Relaxed structures from a DFT study of an O vacancy in amorphous In-Ga-Zn oxide (In:Ga:Zn = 2:1:2)

They can include metastable forms and reference structures, such as a clean host or a free molecule. Learned potentials proposed many of the starting structures, and made any amorphous part.

A periodic cell (Ga14In28O90Zn28, charge +2), relaxed in r2SCAN:
160
Lattice="12.618 0 0 0 12.618 0 0 0 12.618" pbc="T T T"
Zn 6.102 4.229 0.115
In 1.645 9.243 0.095
Ga 6.814 7.197 0.222
O 4.476 3.111 0.354
In 10.897 7.975 0.656
O 9.524 9.868 0.686
In 9.434 4.853 0.789
O 11.325 5.819 0.798
O 2.994 7.813 0.837
O 7.741 3.529 0.901
O 5.619 5.909 0.947
O 12.312 12.551 0.94
O 6.524 8.724 1.181
Zn 5.31 1.59 1.273
O 12.367 9.447 1.281
O 1.399 5.062 1.42
O 7.142 11.54 1.408
Ga 8.286 0.463 1.554
Zn 2.911 3.619 1.604
Ga 7.906 9.849 1.629
O 1.874 1.903 1.676
In 10.948 11.166 1.661
In 4.276 9.309 1.781
O 2.29 10.477 2.071
Zn 12.368 1.49 2.179
Zn 12.304 4.766 2.35
Zn 2.469 6.521 2.326
O 6.973 1.48 2.368
O 11.378 3.065 2.449
O 9.73 0.067 2.571
O 4.421 0.536 2.63
O 10.318 7.68 2.666
In 2.332 12.553 2.74
Ga 7.619 3.282 2.803
O 8.789 4.93 2.781
O 3.497 4.786 3.049
Zn 5.958 11.915 2.999
Zn 5.348 5.582 3.195
O 4.086 7.646 3.226
In 0.763 9.447 3.175
O 8.507 9.77 3.352
O 5.259 10.142 3.409
Ga 9.707 6.232 3.619
O 1.195 7.414 3.584
O 11.509 10.514 3.632
O 0.519 0.463 3.673
O 6.184 3.857 3.831
O 11.28 5.344 4.046
Zn 10.552 3.321 4.171
Zn 8.908 0.617 4.293
O 8.661 2.577 4.276
O 6.39 6.831 4.25
Ga 5.463 8.48 4.336
In 10.239 8.97 4.323
Zn 4.507 1.405 4.389
O 7.266 12.074 4.595
Ga 2.883 4.303 4.744
O 3.134 12.49 4.782
Zn 2.919 7.476 4.89
Ga 7.825 10.351 4.939
O 1.305 10.272 5.004
In 11.994 12.052 5.027
O 1.08 4.459 5.059
In 0.069 6.397 5.196
O 9.203 7.152 5.166
O 3.236 2.601 5.331
O 6.768 9.082 5.613
O 10.136 0.264 5.719
In 7.048 3.245 5.705
O 3.708 5.707 5.661
Ga 7.486 6.751 5.729
O 4.139 8.77 5.72
O 11.574 8.232 5.838
In 3.259 10.673 5.767
Zn 2.075 1.002 5.901
O 5.655 1.611 5.936
O 9.348 10.035 5.994
O 10.926 3.26 6.113
Zn 6.253 12.409 6.22
O 8.105 5.006 6.3
O 1.568 7.383 6.343
O 0.292 1.099 6.606
In 0.373 3.42 6.805
In 0.607 9.253 6.769
O 11.88 11.007 6.921
O 4.961 11.189 6.934
Zn 9.95 1.848 7.011
In 10.048 5.043 7.048
Zn 5.066 5.695 6.998
Zn 5.49 9.149 7.114
O 12.148 5.471 7.175
O 6.392 7.072 7.196
Zn 2.445 5.957 7.284
Zn 9.562 11.571 7.257
O 8.033 2.29 7.391
In 4.213 2.627 7.445
In 10.226 8.704 7.547
O 2.478 4.016 7.646
O 5.813 3.992 7.563
O 2.232 10.227 7.601
O 3.005 0.899 7.729
O 7.58 11.978 7.724
Ga 12.191 12.539 7.893
O 10.484 0.449 8.393
O 10.13 6.787 8.366
Zn 4.435 12.278 8.421
Ga 7.345 0.989 8.529
O 12.24 8.474 8.64
O 4.16 6.483 8.748
Ga 12.153 6.556 8.72
O 9.788 3.867 8.773
O 9.315 10.023 8.837
O 5.562 1.257 8.942
O 0.389 2.916 8.911
In 7.637 3.943 8.908
O 1.419 6.282 9.039
O 5.916 9.182 8.999
Zn 7.441 10.421 8.989
In 6.128 7.09 9.323
O 0.651 12.244 9.328
In 1.818 1.345 9.414
In 2.068 10.495 9.575
O 7.711 5.877 9.68
In 1.986 4.308 9.759
O 3.341 2.73 9.899
Ga 2.855 7.095 9.919
O 8.366 1.315 9.99
O 3.892 11.438 10.06
Ga 9.965 0.473 10.268
In 11.337 3.455 10.267
O 11.682 5.644 10.319
In 9.576 6.272 10.526
O 3.002 8.79 10.481
Zn 12.078 8.838 10.564
O 11.361 1.482 10.947
In 5.042 2.183 10.876
O 6.653 3.477 10.851
In 5.07 9.683 10.916
O 7.207 10.538 10.982
O 10.527 11.518 11.021
Zn 9.309 10.002 11.11
O 10.301 8.251 11.179
O 0.708 10.342 11.181
O 2.756 5.779 11.268
O 5.606 7.566 11.378
O 1.934 0.626 11.492
O 0.734 3.685 11.465
O 9.658 4.06 11.486
In 12.476 12.303 11.501
Zn 8.312 2.569 11.707
O 0.361 7.718 11.933
Zn 3.583 12.186 11.91
Zn 6.988 12.14 11.982
O 5.295 0.544 12.138
In 0.522 5.689 12.188
O 8.465 0.762 12.411
Zn 1.43 2.231 12.481
Zn 4.091 6.528 12.458
O 8.519 6.608 12.529
O 3.997 10.387 12.588

A periodic cell (Ga14In28O90Zn28, charge +2), relaxed in HSE06:
160
Lattice="12.618 0 0 0 12.618 0 0 0 12.618" pbc="T T T"
Zn 6.096 4.224 0.135
In 1.621 9.232 0.082
Ga 6.805 7.201 0.201
O 4.486 3.104 0.381
In 10.924 7.975 0.654
O 9.54 9.879 0.696
In 9.413 4.878 0.776
O 11.316 5.82 0.792
O 2.975 7.831 0.832
O 7.74 3.542 0.913
O 5.608 5.922 0.915
O 12.268 12.545 0.913
O 6.544 8.72 1.162
Zn 5.313 1.571 1.28
O 12.385 9.439 1.286
O 1.401 5.076 1.417
O 7.148 11.535 1.405
Ga 8.288 0.454 1.548
Zn 2.906 3.616 1.62
Ga 7.911 9.845 1.623
O 1.88 1.888 1.663
In 10.954 11.161 1.674
In 4.257 9.312 1.77
O 2.293 10.493 2.072
Zn 12.395 1.472 2.174
Zn 12.294 4.76 2.335
Zn 2.458 6.532 2.338
O 6.988 1.481 2.366
O 11.422 3.047 2.49
O 9.721 0.047 2.566
O 10.325 7.681 2.65
O 4.426 0.529 2.654
Ga 7.634 3.279 2.807
O 8.832 4.914 2.777
In 2.35 12.544 2.768
Zn 5.965 11.896 2.995
O 3.483 4.777 3.075
Zn 5.336 5.568 3.22
O 4.06 7.66 3.225
In 0.784 9.445 3.172
O 8.521 9.77 3.34
O 5.27 10.121 3.37
Ga 9.724 6.235 3.61
O 1.186 7.417 3.6
O 11.524 10.495 3.626
O 0.524 0.417 3.663
O 6.211 3.862 3.841
O 11.296 5.358 4.049
Zn 10.555 3.333 4.18
Zn 8.894 0.607 4.278
O 8.665 2.572 4.283
O 6.362 6.835 4.255
Ga 5.445 8.485 4.327
In 10.244 8.964 4.307
Zn 4.511 1.405 4.407
O 7.26 12.055 4.598
Ga 2.88 4.308 4.77
O 3.128 12.487 4.806
Zn 2.91 7.489 4.911
Ga 7.833 10.335 4.923
O 1.332 10.227 5
In 11.976 12.043 5.005
O 1.09 4.465 5.132
O 9.184 7.173 5.124
In 0.064 6.396 5.209
O 3.25 2.609 5.343
O 6.756 9.091 5.594
O 10.138 0.249 5.695
In 7.069 3.252 5.71
O 3.702 5.71 5.681
Ga 7.484 6.753 5.71
O 4.136 8.791 5.715
O 11.564 8.23 5.835
In 3.243 10.677 5.798
Zn 2.09 1.016 5.928
O 5.675 1.619 5.942
O 9.355 10.024 5.97
O 10.914 3.268 6.136
Zn 6.26 12.404 6.225
O 8.126 5.015 6.262
O 1.55 7.373 6.355
O 0.306 1.134 6.617
In 0.349 3.422 6.834
In 0.597 9.245 6.759
O 11.911 11.026 6.883
O 4.946 11.206 6.942
Zn 9.941 1.821 6.972
Zn 5.068 5.704 7.017
In 10.031 5.026 7.083
Zn 5.498 9.165 7.104
O 12.124 5.468 7.182
O 6.41 7.072 7.19
Zn 2.422 5.928 7.281
Zn 9.562 11.549 7.254
O 8.041 2.31 7.403
In 4.239 2.632 7.424
In 10.219 8.684 7.525
O 5.829 3.995 7.565
O 2.201 10.227 7.606
O 2.525 3.997 7.697
O 7.576 11.997 7.734
O 3.017 0.935 7.758
Ga 12.205 12.544 7.87
O 10.495 0.442 8.362
O 10.114 6.79 8.359
Zn 4.438 12.301 8.434
Ga 7.348 1.008 8.533
O 12.228 8.461 8.629
O 4.177 6.497 8.749
Ga 12.148 6.55 8.719
O 9.759 3.908 8.822
O 9.328 10.023 8.782
O 5.566 1.284 8.949
O 0.392 2.941 8.924
In 7.621 3.95 8.934
O 1.416 6.266 9.038
O 5.931 9.189 8.993
Zn 7.465 10.426 8.999
In 6.136 7.109 9.31
O 0.657 12.25 9.308
In 1.801 1.356 9.418
In 2.068 10.499 9.573
O 7.7 5.887 9.68
In 1.994 4.308 9.781
Ga 2.854 7.093 9.897
O 8.38 1.307 9.986
O 3.284 2.706 10.029
O 3.89 11.424 10.051
Ga 9.984 0.476 10.225
In 11.335 3.466 10.286
O 11.662 5.654 10.316
In 9.569 6.278 10.512
O 2.996 8.788 10.453
Zn 12.061 8.833 10.551
O 11.375 1.48 10.908
In 5.04 2.19 10.886
O 6.652 3.465 10.851
In 5.064 9.679 10.899
O 7.213 10.539 10.981
O 10.529 11.522 10.983
O 10.29 8.254 11.194
Zn 9.308 10.017 11.16
O 0.709 10.335 11.168
O 2.753 5.794 11.255
O 5.605 7.584 11.357
O 1.904 0.591 11.485
O 0.724 3.701 11.476
O 9.671 4.047 11.512
In 12.464 12.293 11.489
Zn 8.322 2.567 11.716
O 0.341 7.71 11.935
Zn 3.579 12.173 11.897
Zn 6.976 12.14 11.985
O 5.279 0.547 12.13
In 0.516 5.689 12.195
O 8.446 0.763 12.414
Zn 4.082 6.56 12.441
Zn 1.451 2.215 12.454
O 8.498 6.593 12.495
O 4.01 10.373 12.574

A periodic cell (Ga14In28O90Zn28, charge +2), relaxed in r2SCAN:
160
Lattice="12.618 0 0 0 12.618 0 0 0 12.618" pbc="T T T"
Zn 6.275 4.285 0.047
O 8.617 6.699 0.002
In 1.69 9.232 0.046
O 4.655 3.15 0.294
Ga 6.88 7.248 0.255
O 11.322 5.984 0.587
In 10.613 7.948 0.702
O 9.474 9.831 0.69
In 9.59 4.857 0.822
O 3.054 7.831 0.826
O 7.871 3.546 0.89
O 12.295 12.501 0.91
O 5.72 5.915 0.956
Zn 5.394 1.587 1.234
O 6.513 8.756 1.223
O 12.352 9.271 1.156
O 1.556 5.021 1.405
O 7.192 11.613 1.409
Ga 8.348 0.511 1.549
Zn 3.192 3.741 1.451
Ga 7.864 9.903 1.65
In 10.973 11.049 1.555
O 1.911 2.175 1.801
In 4.258 9.381 1.789
O 2.23 10.532 2.022
Zn 11.76 1.234 2.239
Zn 2.518 6.546 2.32
O 7.029 1.513 2.369
O 9.881 0.177 2.509
O 11.472 3.087 2.546
O 4.405 0.585 2.575
In 2.236 0.063 2.694
Zn 0.608 3.84 2.683
Ga 7.694 3.314 2.79
O 8.849 4.949 2.782
O 10.378 7.581 2.779
O 3.619 4.834 3.029
Zn 5.967 11.976 2.991
In 0.755 9.421 3.109
Zn 5.447 5.602 3.166
O 4.05 7.747 3.239
O 8.53 9.828 3.347
O 5.26 10.21 3.408
O 11.516 10.486 3.541
O 0.388 0.482 3.591
O 1.187 7.404 3.554
O 6.262 3.89 3.814
Ga 9.598 6.249 3.775
Zn 10.592 3.377 4.239
Zn 8.953 0.635 4.298
Zn 4.492 1.425 4.35
O 8.719 2.595 4.278
O 6.339 6.867 4.299
In 10.237 8.99 4.323
Ga 5.435 8.537 4.351
O 7.307 12.106 4.57
Ga 2.934 4.335 4.694
O 1.054 4.399 4.658
O 10.883 5.342 4.736
O 3.077 12.53 4.712
Zn 2.911 7.497 4.889
Ga 7.83 10.367 4.95
O 1.25 10.297 4.963
In 12.056 11.984 5.025
In 0.058 6.378 5.122
O 9.036 7.323 5.196
O 3.238 2.632 5.304
O 6.711 9.164 5.633
O 10.181 0.225 5.696
In 7.067 3.263 5.689
O 3.653 5.73 5.676
O 4.097 8.819 5.726
In 3.222 10.719 5.723
Ga 7.411 6.77 5.807
O 11.571 8.225 5.801
Zn 2.124 1.014 5.936
O 5.657 1.635 5.889
O 9.355 10.049 5.998
O 11.049 3.123 6.165
Zn 6.268 12.434 6.189
O 1.541 7.373 6.3
O 8.099 5.029 6.387
O 0.339 1.043 6.596
In 0.439 3.37 6.831
In 0.602 9.236 6.755
In 10.175 5.022 6.888
O 11.883 10.988 6.939
O 4.932 11.25 6.888
Zn 9.984 1.801 7.03
O 12.312 5.406 7.148
Zn 4.977 5.722 7.071
Zn 5.43 9.2 7.133
O 6.303 7.106 7.232
Zn 9.6 11.567 7.243
Zn 2.435 6.021 7.342
O 8.071 2.305 7.364
In 4.227 2.649 7.432
O 5.808 4.022 7.529
In 10.221 8.659 7.512
O 2.442 4.013 7.569
O 2.201 10.285 7.56
O 3.026 0.928 7.734
O 7.602 11.996 7.687
Ga 12.24 12.519 7.9
O 10.194 6.729 8.275
O 10.522 0.415 8.406
Zn 4.467 12.309 8.408
Ga 7.379 1.017 8.5
O 12.259 8.442 8.598
O 9.841 3.907 8.715
Ga 12.187 6.516 8.675
In 7.705 4.092 8.769
O 4.082 6.506 8.818
O 9.306 9.976 8.825
O 5.598 1.287 8.9
O 0.457 2.881 8.949
Zn 7.436 10.45 8.948
O 5.915 9.225 8.996
O 1.441 6.249 9.055
O 0.702 12.263 9.347
In 6.054 7.115 9.361
In 1.89 1.348 9.473
In 2.12 10.499 9.551
O 7.734 5.977 9.69
O 3.418 2.762 9.849
In 2.032 4.314 9.781
O 8.36 1.23 10.001
Ga 2.702 7.133 10.107
O 3.889 11.528 10.057
In 11.383 3.466 10.239
Ga 9.99 0.462 10.28
O 11.712 5.637 10.275
O 3.147 8.855 10.418
In 9.644 6.252 10.5
Zn 12.192 8.738 10.559
In 5.14 2.239 10.825
O 6.758 3.529 10.785
In 5.121 9.742 10.927
Zn 9.39 9.964 10.927
O 11.372 1.49 10.955
O 7.236 10.581 10.951
O 10.397 8.244 11.144
O 10.546 11.514 11.052
O 0.742 10.341 11.159
O 2.898 5.689 11.3
O 5.674 7.616 11.422
O 0.744 3.709 11.489
O 9.718 4.094 11.478
O 0.905 7.609 11.485
In 12.513 12.305 11.467
O 1.95 0.697 11.578
Zn 8.392 2.609 11.645
Zn 3.632 12.247 11.916
Zn 7.095 12.213 11.907
O 5.372 0.587 12.089
In 0.542 5.7 12.261
O 8.552 0.817 12.415
Zn 4.18 6.542 12.462
Zn 1.386 2.286 12.594
O 4.033 10.447 12.591

A periodic cell (Ga14In28O90Zn28, charge +2), relaxed in HSE06:
160
Lattice="12.618 0 0 0 12.618 0 0 0 12.618" pbc="T T T"
In 1.639 9.193 0.047
Zn 6.259 4.285 0.055
Ga 6.87 7.254 0.233
O 4.655 3.144 0.311
O 11.286 5.977 0.588
In 10.659 7.956 0.694
O 9.506 9.828 0.705
In 9.537 4.892 0.796
O 3.039 7.853 0.829
O 7.859 3.558 0.893
O 5.707 5.929 0.931
O 12.249 12.493 0.882
Zn 5.396 1.575 1.239
O 6.537 8.754 1.205
O 12.358 9.294 1.195
O 1.561 5.028 1.415
O 7.211 11.603 1.403
Ga 8.358 0.503 1.53
Zn 3.192 3.732 1.474
Ga 7.883 9.891 1.641
In 10.979 11.043 1.588
O 1.926 2.155 1.8
In 4.228 9.399 1.782
O 2.239 10.555 2.043
Zn 11.778 1.215 2.244
Zn 2.507 6.562 2.334
O 7.052 1.508 2.357
O 9.877 0.168 2.503
O 4.419 0.583 2.603
O 11.512 3.054 2.594
In 2.263 0.056 2.729
Zn 0.62 3.843 2.702
Ga 7.71 3.304 2.792
O 8.889 4.924 2.78
O 10.387 7.584 2.766
O 3.623 4.834 3.045
Zn 5.986 11.96 2.983
In 0.775 9.438 3.125
Zn 5.455 5.586 3.162
O 4.016 7.775 3.241
O 8.552 9.839 3.337
O 5.281 10.193 3.364
O 0.401 0.428 3.587
O 1.17 7.42 3.562
O 11.523 10.474 3.561
O 6.288 3.889 3.816
Ga 9.62 6.243 3.756
Zn 10.592 3.386 4.248
Zn 8.95 0.625 4.285
O 8.721 2.587 4.286
O 6.304 6.87 4.3
Ga 5.42 8.547 4.335
In 10.239 8.978 4.316
Zn 4.498 1.431 4.371
O 7.306 12.094 4.577
Ga 2.933 4.342 4.703
O 1.064 4.42 4.666
O 3.08 12.527 4.743
O 10.888 5.355 4.754
Zn 2.908 7.511 4.908
Ga 7.841 10.357 4.934
O 1.262 10.283 4.98
In 12.049 11.973 5.022
In 0.054 6.384 5.119
O 9.019 7.327 5.144
O 3.252 2.646 5.316
O 6.699 9.178 5.604
O 10.189 0.219 5.68
In 7.079 3.265 5.691
O 3.634 5.729 5.702
O 4.094 8.844 5.72
Ga 7.414 6.758 5.774
O 11.559 8.228 5.807
In 3.207 10.725 5.766
O 5.671 1.641 5.902
Zn 2.14 1.033 5.958
O 9.355 10.036 5.991
O 11.046 3.137 6.186
Zn 6.271 12.431 6.195
O 8.113 5.029 6.349
O 1.52 7.373 6.298
O 0.355 1.077 6.619
In 0.59 9.232 6.754
In 0.418 3.363 6.872
In 10.172 5.021 6.901
O 11.902 11.004 6.924
O 4.922 11.263 6.904
Zn 9.976 1.791 7.007
Zn 4.992 5.738 7.067
Zn 5.444 9.209 7.116
O 12.326 5.402 7.155
O 6.341 7.109 7.215
Zn 9.6 11.559 7.235
Zn 2.361 5.956 7.298
O 8.069 2.317 7.368
In 4.237 2.66 7.431
O 5.814 4.023 7.523
In 10.219 8.65 7.505
O 2.428 3.981 7.592
O 2.179 10.265 7.58
O 7.602 12.016 7.699
O 3.036 0.958 7.761
Ga 12.249 12.526 7.895
O 10.202 6.731 8.256
O 10.529 0.413 8.384
Zn 4.464 12.326 8.427
Ga 7.377 1.034 8.508
O 12.256 8.433 8.596
O 9.829 3.93 8.726
Ga 12.198 6.515 8.672
In 7.704 4.081 8.783
O 4.175 6.503 8.795
O 9.299 9.96 8.803
O 5.599 1.3 8.917
O 0.451 2.897 8.983
O 5.918 9.225 8.986
Zn 7.436 10.464 8.953
O 1.47 6.255 9.056
In 6.125 7.14 9.338
O 0.707 12.268 9.34
In 1.876 1.359 9.48
In 2.112 10.483 9.561
O 7.757 5.969 9.675
In 2.01 4.318 9.817
O 3.387 2.766 9.903
O 8.389 1.269 9.981
Ga 2.841 7.096 9.999
O 3.881 11.494 10.05
In 11.367 3.472 10.249
Ga 10 0.475 10.251
O 11.707 5.631 10.256
O 3.117 8.822 10.417
In 9.653 6.25 10.49
Zn 12.172 8.722 10.552
In 5.125 2.253 10.835
O 6.743 3.526 10.777
O 11.378 1.492 10.934
In 5.108 9.727 10.914
Zn 9.394 9.968 10.909
O 7.217 10.585 10.942
O 10.546 11.521 11.003
O 10.368 8.239 11.145
O 0.745 10.334 11.158
O 2.911 5.722 11.267
O 5.679 7.625 11.391
O 0.74 3.724 11.517
O 9.715 4.097 11.479
In 12.499 12.292 11.456
O 1.929 0.682 11.567
Zn 8.383 2.612 11.643
O 0.758 7.607 11.61
Zn 3.624 12.23 11.9
Zn 7.064 12.199 11.925
O 5.348 0.596 12.081
In 0.515 5.689 12.297
O 8.523 0.816 12.399
Zn 4.166 6.58 12.453
Zn 1.383 2.263 12.593
O 8.591 6.686 12.587
O 4.057 10.44 12.58

A periodic cell (Ga14In28O90Zn28, charge +2), relaxed in r2SCAN:
160
Lattice="12.618 0 0 0 12.618 0 0 0 12.618" pbc="T T T"
Zn 4.186 6.796 0.1
O 8.59 6.816 0.102
Zn 5.897 4.329 0.226
In 1.638 9.424 0.214
Ga 6.858 7.31 0.349
O 4.398 3.16 0.614
O 7.713 3.706 0.737
In 9.516 4.961 0.739
O 11.334 6 0.666
In 10.625 7.986 0.711
O 9.462 9.853 0.736
O 12.331 12.517 0.849
Zn 5.282 1.558 1.137
O 5.667 6.058 1.168
O 3.089 8.049 1.158
O 12.317 9.369 1.202
O 6.438 8.845 1.292
Ga 8.289 0.539 1.389
O 7.136 11.643 1.35
O 1.524 4.948 1.489
In 10.947 11.161 1.56
O 1.688 1.887 1.704
In 4.332 9.727 1.678
Ga 7.86 9.969 1.67
Zn 2.968 3.483 1.83
Zn 12.168 1.386 2.13
O 2.214 10.556 2.089
O 6.987 1.584 2.202
Zn 2.208 6.591 2.282
O 9.75 0.145 2.405
O 4.396 0.376 2.428
O 11.449 3.101 2.518
In 2.215 0.039 2.7
Ga 7.649 3.342 2.67
O 8.947 4.863 2.74
Zn 0.349 4.16 2.808
O 10.366 7.613 2.772
Zn 6.027 12.047 2.981
Zn 5.387 5.596 3.179
In 0.659 9.502 3.179
O 8.399 9.816 3.418
O 5.177 10.216 3.443
O 0.352 0.366 3.577
O 3.491 3.129 3.643
O 3.495 5.907 3.581
O 1.102 7.525 3.587
O 11.419 10.507 3.572
Ga 9.634 6.228 3.712
O 6.348 4.037 3.785
Zn 4.376 1.524 4.114
Zn 10.479 3.374 4.149
Zn 8.989 0.627 4.178
O 8.643 2.566 4.178
O 6.237 6.987 4.279
In 10.171 8.98 4.34
Ga 5.647 8.713 4.418
O 7.27 12.179 4.519
O 0.987 4.552 4.639
O 3.072 0.028 4.724
O 10.924 5.38 4.711
Ga 2.851 4.32 4.848
Zn 3.053 7.22 4.969
O 1.207 10.393 5.003
O 8.986 7.274 5.111
Ga 7.895 10.522 5.057
In 12.008 11.981 5.077
In 0.09 6.473 5.196
O 4.098 8.756 5.497
O 10.117 0.177 5.646
In 7.084 3.19 5.614
In 3.201 10.718 5.631
O 5.486 1.682 5.699
O 6.779 9.285 5.735
Ga 7.399 6.734 5.777
O 11.581 8.252 5.831
O 11.013 3.119 6.039
O 9.4 10.046 6.026
Zn 2.083 0.938 6.069
Zn 6.194 12.526 6.14
O 3.5 5.488 6.171
O 2.49 2.945 6.275
O 1.632 7.473 6.332
O 8.122 4.995 6.374
O 0.226 0.862 6.527
In 0.389 3.317 6.666
O 4.902 11.195 6.745
In 10.263 5.069 6.821
In 0.631 9.286 6.795
Zn 10.037 1.749 6.939
O 12.428 5.403 7.139
Zn 5.139 5.562 7.117
Zn 5.429 9.234 7.14
O 11.829 10.905 7.06
O 8.133 2.176 7.248
O 6.301 7.085 7.199
Zn 9.525 11.59 7.273
In 4.314 2.426 7.408
O 5.889 3.845 7.456
O 7.534 11.959 7.47
Zn 2.613 6.457 7.631
In 10.33 8.743 7.594
O 2.307 10.241 7.558
O 2.991 0.771 7.829
Ga 12.187 12.493 7.964
O 10.309 6.751 8.237
Zn 4.447 12.152 8.336
O 10.453 0.39 8.418
Ga 7.473 0.988 8.539
O 9.978 3.943 8.616
In 7.858 4.08 8.563
O 5.607 1.114 8.691
O 0.34 2.793 8.694
Ga 12.328 6.47 8.694
O 12.387 8.418 8.691
O 4.294 6.251 8.865
O 9.284 9.93 8.896
O 5.947 9.195 8.98
Zn 7.46 10.594 9.024
O 1.575 6.228 9.199
In 1.842 1.598 9.427
In 6.183 7.115 9.405
O 0.727 12.328 9.356
O 3.56 2.886 9.491
In 2.13 10.576 9.543
O 7.817 5.912 9.634
O 8.159 12.548 9.889
O 7.513 2.536 9.953
O 3.999 11.424 10.02
In 11.482 3.432 10.136
In 3.648 4.794 10.207
O 11.786 5.652 10.291
Ga 9.902 0.269 10.352
In 9.729 6.251 10.383
O 3.108 8.837 10.364
In 5.465 2.294 10.509
Ga 2.154 7.339 10.533
Zn 12.109 8.908 10.605
O 11.221 1.453 10.881
O 5.539 4.341 10.929
In 5.096 9.696 10.9
Zn 9.289 9.918 11.01
O 7.176 10.37 11.103
O 10.633 11.372 11.122
O 10.386 8.221 11.161
O 0.782 10.374 11.174
O 2.036 0.786 11.419
O 9.779 4.186 11.426
In 12.529 12.368 11.414
O 0.647 3.596 11.472
O 5.663 7.612 11.486
Zn 7.114 12.238 11.637
Zn 8.476 2.743 11.667
O 2.812 5.962 11.661
O 0.762 7.681 11.726
Zn 3.709 12.395 11.738
O 5.443 0.727 11.9
In 0.443 5.523 12.234
O 8.579 0.897 12.257
Zn 1.406 2.28 12.528
O 3.901 10.553 12.491

A periodic cell (Ga14In28O90Zn28, charge +2), relaxed in HSE06:
160
Lattice="12.618 0 0 0 12.618 0 0 0 12.618" pbc="T T T"
Zn 4.178 6.809 0.08
O 8.569 6.859 0.188
In 1.606 9.41 0.225
Zn 5.886 4.329 0.255
Ga 6.835 7.327 0.364
O 4.407 3.16 0.668
O 7.711 3.724 0.749
In 9.474 5.001 0.718
O 11.305 6.01 0.655
In 10.594 7.987 0.711
O 9.476 9.868 0.736
O 12.277 12.515 0.808
Zn 5.3 1.552 1.148
O 3.073 8.052 1.143
O 5.647 6.075 1.167
O 12.31 9.361 1.213
O 6.429 8.873 1.275
Ga 8.288 0.538 1.393
O 7.138 11.646 1.357
O 1.512 4.952 1.496
In 10.952 11.156 1.589
O 1.705 1.844 1.697
In 4.323 9.712 1.653
Ga 7.866 9.975 1.655
Zn 2.958 3.459 1.856
Zn 12.206 1.36 2.136
O 2.209 10.55 2.074
O 7.01 1.598 2.212
Zn 2.201 6.591 2.297
O 9.737 0.121 2.406
O 4.406 0.382 2.456
O 11.498 3.058 2.587
In 2.246 0.018 2.716
Ga 7.668 3.348 2.68
O 8.998 4.835 2.737
Zn 0.355 4.169 2.832
O 10.387 7.605 2.776
Zn 6.019 12.009 2.979
Zn 5.384 5.601 3.188
In 0.665 9.505 3.181
O 8.412 9.805 3.398
O 5.158 10.187 3.415
O 0.366 0.275 3.543
O 3.49 5.914 3.592
O 1.098 7.536 3.599
O 11.424 10.483 3.582
O 3.469 3.132 3.679
Ga 9.65 6.219 3.702
O 6.374 4.052 3.796
Zn 4.375 1.535 4.132
Zn 8.972 0.619 4.165
O 8.646 2.565 4.203
Zn 10.484 3.376 4.172
O 6.214 6.995 4.296
In 10.172 8.963 4.333
Ga 5.624 8.716 4.425
O 7.261 12.158 4.518
O 3.068 0.024 4.742
O 0.989 4.577 4.662
O 10.921 5.388 4.736
Ga 2.845 4.34 4.866
Zn 3.04 7.232 4.976
O 1.216 10.375 5.006
Ga 7.9 10.502 5.027
O 8.967 7.269 5.071
In 12.013 11.963 5.072
In 0.084 6.481 5.204
O 4.082 8.773 5.503
O 10.124 0.158 5.616
In 7.092 3.196 5.621
O 5.494 1.692 5.715
O 6.764 9.303 5.718
In 3.184 10.724 5.662
Ga 7.4 6.732 5.769
O 11.576 8.25 5.83
O 9.394 10.03 6.008
Zn 2.081 0.968 6.072
O 11.026 3.133 6.079
Zn 6.193 12.519 6.138
O 3.512 5.499 6.179
O 2.478 2.968 6.305
O 1.62 7.472 6.338
O 8.125 4.999 6.38
O 0.225 0.841 6.516
In 0.392 3.345 6.7
In 10.262 5.073 6.832
In 0.628 9.278 6.789
O 4.888 11.203 6.755
Zn 10.043 1.717 6.889
O 11.83 10.888 7.04
O 12.426 5.409 7.144
Zn 5.154 5.57 7.122
Zn 5.436 9.251 7.137
O 6.321 7.091 7.199
Zn 9.514 11.58 7.248
O 8.155 2.195 7.257
In 4.319 2.435 7.416
O 5.892 3.846 7.455
O 7.533 11.978 7.474
Zn 2.626 6.463 7.631
In 10.343 8.753 7.585
O 2.278 10.249 7.569
O 2.996 0.795 7.83
Ga 12.204 12.464 7.947
O 10.313 6.771 8.21
Zn 4.438 12.17 8.343
O 10.47 0.373 8.376
Ga 7.476 1.008 8.534
In 7.853 4.089 8.563
O 5.61 1.125 8.69
O 0.35 2.8 8.713
O 9.966 4.038 8.67
Ga 12.347 6.478 8.687
O 12.381 8.42 8.686
O 4.323 6.249 8.871
O 9.276 9.924 8.866
O 5.945 9.196 8.981
Zn 7.461 10.609 9.021
O 1.584 6.252 9.188
O 0.73 12.315 9.349
In 1.843 1.591 9.418
In 6.196 7.135 9.398
O 3.561 2.894 9.497
O 7.811 5.922 9.633
In 2.128 10.556 9.554
O 7.507 2.554 9.946
O 8.177 12.579 9.878
O 3.984 11.414 10.011
In 11.488 3.432 10.154
In 3.688 4.798 10.202
Ga 9.932 0.253 10.276
O 11.804 5.651 10.275
In 9.755 6.205 10.301
O 3.107 8.826 10.362
In 5.471 2.292 10.501
Ga 2.156 7.329 10.543
Zn 12.101 8.879 10.61
O 11.22 1.442 10.839
In 5.096 9.701 10.893
O 5.536 4.315 10.956
Zn 9.303 9.905 10.973
O 10.647 11.357 11.044
O 7.164 10.396 11.077
O 10.366 8.188 11.152
O 0.786 10.358 11.178
O 2.026 0.786 11.396
O 9.776 4.203 11.432
In 12.516 12.348 11.394
O 0.58 3.596 11.531
O 5.669 7.626 11.479
O 2.824 5.946 11.64
Zn 7.13 12.26 11.624
Zn 8.478 2.748 11.668
O 0.766 7.662 11.733
Zn 3.711 12.392 11.723
O 5.435 0.742 11.89
O 8.559 0.912 12.272
In 0.413 5.522 12.254
Zn 1.394 2.255 12.522
O 3.925 10.555 12.482
